Relaxed structures: Cmc21 Si2N2O(100) on I41/amd BaCu2O2(100)

2 cells of Si2N2O(100) on 1 of BaCu2O2(100), with [010] along [010]; the film is strained by +3.7% and +3.4% in the plane and −1.6% along its normal. The learned potential PET-MAD placed the film on the substrate, for up to three pairs of terminations. DFT then relaxed up to 6 Å on each side of the interface, with the rest of the substrate held and the rest of the film rigid, and the same atoms of each slab alone.

The interface (14 Ba, 28 Cu, 40 N, 48 O and 40 Si atoms), relaxed in r2SCAN+rVV10:
170
Lattice="5.6927 0 0 0 10.027 0 0 0 56" pbc="T T F"
Cu 0.001 0.517 7.175
Ba 2.846 2.363 7.544
O 5.691 2.365 7.556
Ba 0.003 5.028 7.558
Cu 1.424 8.655 7.573
Cu 4.264 8.655 7.577
O 2.842 4.833 7.718
O 5.691 7.541 7.717
O 2.844 9.768 7.754
Cu 2.846 6.012 9.076
Cu 5.692 1.603 9.295
O 2.845 2.545 10.398
Cu 1.413 3.698 10.394
Cu 4.274 3.699 10.394
O 5.691 4.87 10.408
O 2.847 7.3 10.4
Ba 0 7.489 10.443
O 5.69 0.151 10.476
Ba 2.847 9.96 10.455
Cu 0 1.253 11.898
Cu 2.846 6.267 11.898
O 0 2.403 13.321
Ba 2.846 2.507 13.321
Ba 0 5.013 13.321
O 2.846 5.117 13.321
O 0 7.624 13.321
Cu 1.423 8.774 13.321
Cu 4.269 8.774 13.321
O 2.846 9.923 13.321
Cu 0 1.253 14.744
Cu 2.846 6.267 14.744
Ba 2.846 0 16.167
O 0 0.104 16.167
O 2.846 2.61 16.167
Cu 1.423 3.76 16.167
Cu 4.269 3.76 16.167
O 0 4.91 16.167
O 2.846 7.417 16.167
Ba 0 7.52 16.167
Cu 0 1.253 17.59
Cu 2.846 6.267 17.59
O 0 2.403 19.014
Ba 2.846 2.507 19.014
Ba 0 5.013 19.014
O 2.846 5.117 19.014
O 0 7.624 19.014
Cu 1.423 8.774 19.014
Cu 4.269 8.774 19.014
O 2.846 9.923 19.014
Cu 2.84 6.324 20.373
Cu 5.675 1.318 20.472
O 2.81 2.611 21.799
O 2.817 7.41 21.826
Ba 2.825 0.045 21.894
O 5.667 0.186 21.889
Cu 1.365 3.698 21.918
O 5.678 4.889 21.915
Ba 0.018 7.568 21.873
Cu 4.202 3.781 22.052
Cu 2.961 5.991 22.973
Cu 5.638 1.312 23.333
O 3.22 4.687 24.152
O 2.902 9.957 24.517
O 0.014 7.703 24.565
Ba 0.108 5.11 24.713
Cu 1.438 8.862 24.722
Cu 4.323 8.862 24.7
O 5.58 2.295 24.845
Ba 2.817 2.453 25.179
Cu 0.041 0.878 26.044
O 1.344 4.228 26.811
O 1.084 9.466 26.848
Si 5.162 1.563 28.273
Si 1.139 4.072 28.35
Si 1.046 9.195 28.402
N 0.998 7.429 28.844
N 0.942 2.413 28.878
N 5.282 4.919 28.874
Si 5.239 6.589 28.89
N 5.28 9.948 28.984
N 3.787 2.406 29.128
N 2.437 4.904 29.247
N 3.824 7.433 29.206
N 2.419 9.924 29.227
Si 2.287 1.606 29.604
Si 3.915 4.053 29.62
Si 2.333 6.577 29.621
Si 3.92 9.179 29.634
O 2.114 1.754 31.218
O 4.198 4.241 31.215
O 2.078 6.781 31.211
O 4.152 9.204 31.231
Si 2.306 1.542 32.811
Si 3.94 4.05 32.811
Si 2.306 6.556 32.811
Si 3.94 9.064 32.811
N 3.816 2.348 33.202
N 2.425 4.853 33.195
N 3.816 7.361 33.202
N 2.425 9.867 33.195
N 0.969 2.347 33.603
N 5.272 4.853 33.609
N 0.969 7.361 33.603
N 5.272 9.866 33.609
Si 5.151 1.542 33.993
Si 1.094 4.049 33.994
Si 5.151 6.555 33.993
Si 1.094 9.062 33.994
O 4.901 1.733 35.584
O 1.362 4.242 35.584
O 4.901 6.746 35.584
O 1.362 9.256 35.584
Si 5.152 1.542 37.176
Si 1.093 4.05 37.175
Si 5.152 6.556 37.176
Si 1.093 9.064 37.175
N 0.97 2.348 37.566
N 5.271 4.853 37.559
N 0.97 7.361 37.566
N 5.271 9.867 37.559
N 3.816 2.347 37.968
N 2.425 4.853 37.974
N 3.816 7.361 37.968
N 2.425 9.866 37.974
Si 2.305 1.542 38.357
Si 3.941 4.049 38.358
Si 2.305 6.555 38.357
Si 3.941 9.062 38.358
O 2.055 1.733 39.949
O 4.209 4.242 39.948
O 2.055 6.746 39.949
O 4.209 9.256 39.948
Si 2.306 1.542 41.54
Si 3.94 4.05 41.539
Si 2.306 6.556 41.54
Si 3.94 9.064 41.539
N 3.816 2.348 41.93
N 2.425 4.853 41.923
N 3.816 7.361 41.93
N 2.425 9.867 41.923
N 0.969 2.347 42.332
N 5.272 4.853 42.338
N 0.969 7.361 42.332
N 5.272 9.866 42.338
Si 5.151 1.542 42.721
Si 1.094 4.049 42.722
Si 5.151 6.555 42.721
Si 1.094 9.062 42.722
O 4.937 1.707 44.317
O 1.294 4.262 44.318
O 4.937 6.721 44.317
O 1.294 9.276 44.318
Si 5.218 1.615 45.914
Si 1.108 4.071 45.921
Si 5.218 6.629 45.914
Si 1.108 9.084 45.921
N 1.006 2.395 46.296
N 5.3 4.921 46.348
N 1.006 7.409 46.296
N 5.3 9.935 46.348
N 3.842 2.427 46.609
N 2.444 4.926 46.64
N 3.842 7.441 46.609
N 2.444 9.94 46.64
Si 3.879 4.085 46.67
Si 3.879 9.098 46.67
Si 2.306 1.632 47.279
Si 2.306 6.646 47.279
O 2.217 1.767 48.791
O 2.217 6.781 48.791

The strained slab of Cmc21 Si2N2O(100) alone (40 N, 20 O and 40 Si atoms), relaxed in r2SCAN+rVV10:
100
Lattice="5.6927 0 0 0 10.027 0 0 0 35.84" pbc="T T F"
O 1.189 4.286 6.91
O 1.189 9.289 6.91
Si 1.081 4.145 8.415
Si 1.082 9.157 8.416
Si 5.2 1.584 9.009
Si 5.2 6.595 9.012
N 0.939 2.429 9.059
N 5.236 4.936 9.076
N 0.939 7.442 9.063
N 5.236 9.952 9.073
N 3.778 2.425 9.336
N 3.778 7.439 9.339
N 2.378 4.909 9.414
N 2.378 9.924 9.414
Si 2.28 1.576 9.771
Si 3.864 4.131 9.78
Si 2.281 6.588 9.771
Si 3.865 9.146 9.779
O 2.099 1.78 11.375
O 4.168 4.223 11.375
O 2.1 6.793 11.374
O 4.168 9.236 11.374
Si 2.304 1.553 12.968
Si 3.938 4.061 12.967
Si 2.304 6.567 12.968
Si 3.938 9.075 12.967
N 3.814 2.359 13.358
N 2.423 4.864 13.351
N 3.814 7.372 13.358
N 2.423 9.878 13.351
N 0.967 2.358 13.76
N 5.27 4.864 13.766
N 0.967 7.372 13.76
N 5.27 9.877 13.766
Si 5.149 1.553 14.149
Si 5.149 6.566 14.149
Si 1.092 4.06 14.15
Si 1.092 9.074 14.15
O 4.899 1.744 15.741
O 1.36 4.253 15.741
O 4.899 6.757 15.741
O 1.36 9.267 15.741
Si 5.15 1.553 17.332
Si 1.091 4.061 17.332
Si 5.15 6.567 17.332
Si 1.091 9.075 17.332
N 0.967 2.359 17.722
N 5.269 4.864 17.715
N 0.967 7.372 17.722
N 5.269 9.878 17.715
N 3.814 2.358 18.124
N 2.423 4.864 18.13
N 3.814 7.372 18.124
N 2.423 9.877 18.13
Si 2.303 1.553 18.514
Si 3.938 4.06 18.515
Si 2.303 6.566 18.514
Si 3.938 9.074 18.515
O 2.053 1.744 20.105
O 4.207 4.253 20.105
O 2.053 6.757 20.105
O 4.207 9.267 20.105
Si 2.304 1.553 21.697
Si 3.938 4.061 21.696
Si 2.304 6.567 21.697
Si 3.938 9.075 21.696
N 3.814 2.359 22.087
N 2.423 4.864 22.08
N 3.814 7.372 22.087
N 2.423 9.878 22.08
N 0.967 2.358 22.488
N 5.27 4.864 22.494
N 0.967 7.372 22.488
N 5.27 9.877 22.494
Si 5.149 1.553 22.878
Si 1.092 4.06 22.879
Si 5.149 6.566 22.878
Si 1.092 9.074 22.879
O 4.935 1.718 24.474
O 1.292 4.273 24.475
O 4.935 6.732 24.474
O 1.292 9.287 24.475
Si 5.216 1.627 26.07
Si 1.106 4.082 26.078
Si 5.216 6.64 26.07
Si 1.106 9.095 26.078
N 1.004 2.406 26.452
N 5.298 4.933 26.504
N 1.004 7.42 26.452
N 5.298 9.946 26.504
N 3.84 2.438 26.765
Si 3.877 4.096 26.826
N 2.442 4.938 26.796
N 3.84 7.452 26.765
Si 3.877 9.11 26.826
N 2.442 9.951 26.796
Si 2.304 1.644 27.436
Si 2.304 6.657 27.436
O 2.215 1.779 28.948
O 2.215 6.792 28.948
